Relaxed surfaces of Rb4Te14Fe16GeAs (Cm)

Miller indices refer to the conventional cell with roughly a = 11.1 Å, b = 11.1 Å, c = 14.9 Å, beta = 100.7°. A slab's termination, or an adsorbate's site, needn't be the most stable one. Unless it was free, the lattice is the bulk crystal's, which may come from another functional.

A (001) slab (1 As, 16 Fe, 1 Ge, 4 Rb and 14 Te atoms, net moment 0.8 μB), relaxed in r2SCAN with the first 4 atoms held:
36
Lattice="8.0907 0 0 -0.0155 8.0907 0 0 0 27.3794" pbc="T T F"
Rb 2.062 2.066 13.787
Rb 6.023 2.064 13.764
Rb 2.052 6.027 13.764
Rb 6.015 6.026 13.757
Te 2.012 2.016 7.957
Te 6.068 2.017 7.964
Te 2.005 6.072 7.964
Ge 6.062 6.074 8.297
Fe 8.086 1.834 9.643
Fe 4.039 2.199 9.624
Fe 2.191 4.044 9.624
Fe 5.87 4.076 9.613
Fe 4.065 5.878 9.613
Fe 8.048 6.267 9.632
Fe 1.818 8.09 9.643
Fe 6.251 8.06 9.632
Te 8.073 4.054 11.198
Te 4.038 8.081 11.198
Te 0.021 0.021 11.614
Te 4.017 4.025 11.569
As 4.04 4.048 15.909
Te 8.072 8.087 15.909
Te 8.082 4.045 16.223
Te 4.03 8.09 16.223
Fe 4.04 2.297 17.673
Fe 2.289 4.044 17.673
Fe 5.787 4.047 17.675
Fe 4.036 5.795 17.675
Fe 1.866 0 17.845
Fe -0.004 1.866 17.845
Fe 8.076 6.222 17.848
Fe 6.206 8.088 17.848
Te 2.052 2.056 19.439
Te 6.029 2.056 19.439
Te 2.045 6.033 19.439
Te 6.022 6.033 19.445

A (001) slab (1 As, 16 Fe, 1 Ge, 4 Rb and 14 Te atoms, net moment 0.7 μB), relaxed in r2SCAN with the first 24 atoms held:
36
Lattice="8.0907 0 0 -0.0155 8.0907 0 0 0 30.4686" pbc="T T F"
Fe 4.04 2.302 11.845
Fe 2.294 4.044 11.845
Fe 5.782 4.046 11.847
Fe 4.035 5.789 11.847
Fe 1.866 0.001 12.03
Fe 6.224 0 12.03
Fe -0.003 1.866 12.03
Fe -0.012 6.224 12.03
Te 2.057 2.061 13.622
Te 6.025 2.062 13.62
Te 2.051 6.029 13.62
Te 6.018 6.029 13.622
Te 0.01 0.01 16.704
Te 4.07 0.01 16.707
Te 0.003 4.07 16.707
Ge 4.066 4.073 16.976
Fe 3.88 2.089 18.336
Fe 2.082 3.884 18.336
Fe 2.044 0.202 18.364
Fe 0.198 2.044 18.364
Fe 6.033 4.257 18.363
Fe 4.245 6.041 18.363
Fe 7.899 6.08 18.388
Fe 6.064 7.911 18.388
Rb 2.111 2.115 8.355
Rb 5.964 5.976 8.354
Te 0 0 10.073
As 4.038 4.046 10.087
Te 4.045 0 10.416
Te -0.008 4.045 10.416
Te 6.07 2.052 19.914
Te 2.04 6.074 19.914
Te 2.023 2.027 20.311
Te 6.09 6.102 20.351
Rb 4.054 0.026 22.08
Rb 0.019 4.054 22.08
